Relaxed surfaces of NdZnGa3 (I4mm)

Miller indices refer to the conventional cell with roughly a = 4.3 Å, c = 10.7 Å. A slab's termination, or an adsorbate's site, needn't be the most stable one. Unless it was free, the lattice is the bulk crystal's, which may come from another functional.

A (112) slab (9 Ga, 3 Nd and 3 Zn atoms), relaxed in RPBE with the first 9 atoms held:
15
Lattice="6.1687 0 0 0 6.1947 0 0 0 22.092" pbc="T T F"
Zn 0 3.304 6.657
Ga 1.769 1.463 6.918
Ga 4.4 1.463 6.918
Nd 3.084 4.586 7.275
Ga 0 5.756 7.404
Zn 3.084 2.022 9.185
Ga 1.542 0.04 9.825
Ga 4.627 0.04 9.825
Nd 0 3.13 9.821
Ga 3.084 4.18 10.391
Zn 0 0.472 12.144
Nd 3.084 1.711 12.375
Ga 1.74 4.803 12.704
Ga 4.429 4.803 12.704
Ga 0 2.873 13.031

A (112) slab with H added as an adsorbate (9 Ga, 1 H, 3 Nd and 3 Zn atoms), relaxed in RPBE with the first 9 atoms held:
16
Lattice="6.1687 0 0 0 6.1947 0 0 0 22.092" pbc="T T F"
Zn 0 3.304 6.657
Ga 1.769 1.463 6.918
Ga 4.4 1.463 6.918
Nd 3.084 4.586 7.275
Ga 0 5.756 7.404
Zn 3.084 2.022 9.185
Ga 1.542 0.04 9.825
Ga 4.627 0.04 9.825
Nd 0 3.13 9.821
Ga 3.09 4.203 10.346
Zn 6.153 0.557 12.062
Nd 3.072 1.7 12.316
Ga 1.741 4.894 12.592
Ga 4.396 4.894 12.632
Ga 6.153 2.974 13.047
H 0.064 2.758 14.626

A (112) slab with H added as an adsorbate (9 Ga, 1 H, 3 Nd and 3 Zn atoms), relaxed in RPBE with the first 9 atoms held:
16
Lattice="6.1687 0 0 0 6.1947 0 0 0 22.092" pbc="T T F"
Zn 0 3.304 6.657
Ga 1.769 1.463 6.918
Ga 4.4 1.463 6.918
Nd 3.084 4.586 7.275
Ga 0 5.756 7.404
Zn 3.084 2.022 9.185
Ga 1.542 0.04 9.825
Ga 4.627 0.04 9.825
Nd 0 3.13 9.821
Ga 3.035 4.191 10.383
Zn 0.183 0.559 12.033
Nd 3.308 1.786 12.451
Ga 4.532 4.956 12.47
Ga 1.87 4.906 12.832
Ga 0.063 2.966 12.966
H 5.194 2.44 14.16

A (112) slab with H added as an adsorbate (9 Ga, 1 H, 3 Nd and 3 Zn atoms), relaxed in RPBE with the first 9 atoms held:
16
Lattice="6.1687 0 0 0 6.1947 0 0 0 22.092" pbc="T T F"
Ga 0 2.868 6.557
Ga 1.738 4.799 6.887
Ga 4.431 4.799 6.887
Nd 3.084 1.7 7.21
Zn 0 0.47 7.448
Ga 3.084 4.151 9.185
Ga 1.542 0.04 9.767
Ga 4.627 0.04 9.767
Nd 0 3.13 9.771
Zn 3.138 1.996 10.358
Ga 6.01 5.664 12.042
Ga 1.663 1.321 12.388
Nd 2.89 4.447 12.462
Ga 4.363 1.44 12.718
Zn 0.02 3.267 13.029
H 1.237 3.872 14.048
